Relaxed structures from a DFT study of W(NtBu)2(NMe2)2 adsorbed on bare C54-TiSi2(001)

They can include metastable forms and reference structures, such as a clean host or a free molecule. Learned potentials proposed many of the starting structures, and made any amorphous part.

A slab (64 Si and 32 Ti atoms), relaxed in rev-vdW-DF2 with the first 48 atoms held:
96
Lattice="12.6175 0 0 -1.7729 12.5619 0 0 0 30.168" pbc="T T F"
Si 4.99 0.255 5.028
Ti 2.255 0.785 5.028
Si 12.138 1.314 5.028
Si 9.5 1.826 5.028
Ti 6.765 2.355 5.028
Si 4.03 2.885 5.028
Si 1.392 3.396 5.028
Ti 11.275 3.926 5.028
Si 8.541 4.455 5.028
Si 5.902 4.967 5.028
Ti 3.168 5.496 5.028
Si 0.432 6.026 5.028
Si 10.412 6.536 5.028
Ti 7.678 7.066 5.028
Si 4.942 7.595 5.028
Si 2.305 8.107 5.028
Ti -0.43 8.636 5.028
Si 9.453 9.166 5.028
Si 6.814 9.677 5.028
Ti 4.08 10.207 5.028
Si 1.344 10.736 5.028
Si -1.293 11.247 5.028
Ti 8.59 11.777 5.028
Si 5.855 12.306 5.028
Ti 0 0 7.167
Si 9.883 0.53 7.167
Si 7.244 1.041 7.167
Ti 4.51 1.571 7.167
Si 1.775 2.1 7.167
Si 11.755 2.611 7.167
Ti 9.02 3.141 7.167
Si 6.285 3.67 7.167
Si 3.647 4.181 7.167
Ti 0.912 4.71 7.167
Si 10.795 5.24 7.167
Si 8.157 5.751 7.167
Ti 5.422 6.281 7.167
Si 2.688 6.811 7.167
Si 0.049 7.322 7.167
Ti 9.932 7.852 7.167
Si 7.197 8.381 7.167
Si 4.559 8.892 7.167
Ti 1.825 9.421 7.167
Si -0.91 9.951 7.167
Si 9.069 10.462 7.167
Ti 6.334 10.992 7.167
Si 3.6 11.521 7.167
Si 0.961 12.032 7.167
Ti 6.299 0.001 9.301
Si 3.554 0.565 9.311
Si 8.092 2.118 9.299
Si 5.437 2.559 9.323
Ti 2.701 3.139 9.315
Si -0.013 3.699 9.338
Si 9.96 4.16 9.306
Si 4.522 5.198 9.311
Si 1.867 5.717 9.331
Ti -0.87 6.271 9.283
Si 9 6.825 9.301
Si 6.354 7.336 9.334
Si 0.922 8.356 9.313
Si 10.888 8.815 9.343
Si 2.743 10.474 9.295
Si 10.034 11.445 9.284
Si 7.159 12.073 9.296
Si 0.901 1.06 9.352
Ti 10.831 1.558 9.372
Ti 7.218 4.719 9.354
Ti 3.642 7.835 9.389
Ti 8.135 9.436 9.424
Si 5.405 10.006 9.395
Ti 0.027 10.991 9.402
Si 8.726 12.015 11.196
Ti 8.399 0.837 11.448
Si 3.17 1.781 11.447
Si 10.346 2.982 11.432
Si 7.8 3.345 11.428
Ti 5.049 3.84 11.427
Ti 9.493 5.472 11.414
Ti 1.456 7.044 11.441
Si 3.132 9.381 11.434
Si 0.589 9.498 11.448
Ti 2.132 11.772 11.402
Si 5.687 1.159 11.501
Ti 0.506 2.466 11.479
Si 2.27 4.44 11.494
Si -0.423 5.073 11.488
Si 6.729 6.147 11.474
Si 4.147 6.282 11.465
Si 11.373 7.48 11.521
Si 8.807 7.934 11.491
Ti 5.767 8.619 11.464
Ti 10.466 10.111 11.474
Si -0.787 12.45 11.474
Si 4.9 11.356 11.587
Si 7.844 9.976 12.143

A slab (64 Si and 32 Ti atoms), relaxed in vdW-DF2 with the first 48 atoms held:
96
Lattice="12.8861 0 0 -1.8106 12.8293 0 0 0 30.81" pbc="T T F"
Si 5.096 0.261 5.135
Ti 2.303 0.802 5.135
Si 12.396 1.342 5.135
Si 9.702 1.865 5.135
Ti 6.909 2.405 5.135
Si 4.116 2.946 5.135
Si 1.421 3.468 5.135
Ti 11.515 4.009 5.135
Si 8.722 4.55 5.135
Si 6.028 5.072 5.135
Ti 3.235 5.613 5.135
Si 0.442 6.154 5.135
Si 10.634 6.676 5.135
Ti 7.841 7.217 5.135
Si 5.048 7.757 5.135
Si 2.354 8.28 5.135
Ti -0.44 8.82 5.135
Si 9.654 9.361 5.135
Si 6.959 9.883 5.135
Ti 4.166 10.424 5.135
Si 1.373 10.964 5.135
Si -1.321 11.486 5.135
Ti 8.773 12.027 5.135
Si 5.979 12.568 5.135
Ti 0 0 7.319
Si 10.093 0.541 7.319
Si 7.399 1.063 7.319
Ti 4.606 1.604 7.319
Si 1.813 2.144 7.319
Si 12.005 2.666 7.319
Ti 9.212 3.207 7.319
Si 6.419 3.749 7.319
Si 3.725 4.27 7.319
Ti 0.931 4.811 7.319
Si 11.025 5.352 7.319
Si 8.331 5.873 7.319
Ti 5.538 6.415 7.319
Si 2.745 6.956 7.319
Si 0.05 7.478 7.319
Ti 10.144 8.019 7.319
Si 7.35 8.559 7.319
Si 4.656 9.081 7.319
Ti 1.864 9.622 7.319
Si -0.929 10.163 7.319
Si 9.262 10.685 7.319
Ti 6.469 11.226 7.319
Si 3.677 11.766 7.319
Si 0.982 12.288 7.319
Si 8.193 2.172 9.424
Si 3.67 0.551 9.46
Ti 11.048 1.617 9.522
Si 5.558 2.619 9.521
Ti 2.737 3.198 9.532
Si -0.013 3.78 9.473
Si 4.589 5.398 9.502
Si 1.849 5.864 9.476
Ti -0.882 6.441 9.531
Si 6.564 7.379 9.498
Ti 3.71 8.008 9.521
Si 11.032 9.098 9.457
Si 5.665 10.099 9.491
Si 2.761 10.711 9.472
Si 10.191 11.777 9.484
Si 7.278 12.371 9.504
Si 0.888 0.996 9.557
Si 10.123 4.2 9.553
Ti 7.366 4.79 9.565
Si 9.185 6.983 9.576
Si 1.016 8.621 9.551
Ti 8.322 9.625 9.633
Ti 0.037 11.23 9.578
Ti 4.622 12.812 9.597
Si 4.235 10.371 11.423
Si 8.684 12.115 11.418
Ti 8.71 1.116 11.61
Si 3.13 1.588 11.618
Ti 0.568 2.498 11.589
Ti 4.883 3.964 11.576
Si 2.191 4.705 11.634
Si -0.457 4.941 11.618
Si 4.064 6.557 11.649
Ti 1.282 7.14 11.606
Si -1.126 8.173 11.59
Ti 6.112 8.671 11.607
Ti 10.66 10.456 11.618
Ti 2.291 12.049 11.615
Si 10.762 3.004 11.725
Ti 9.559 5.465 11.652
Si 5.598 1.488 11.79
Si 0.896 9.761 11.755
Si -0.705 12.722 11.751
Si 6.53 6.124 11.933
Si 9.299 8.078 11.915
Si 7.459 4.015 12.191
Si 8.132 9.999 12.547
Si 4.934 12.452 12.522
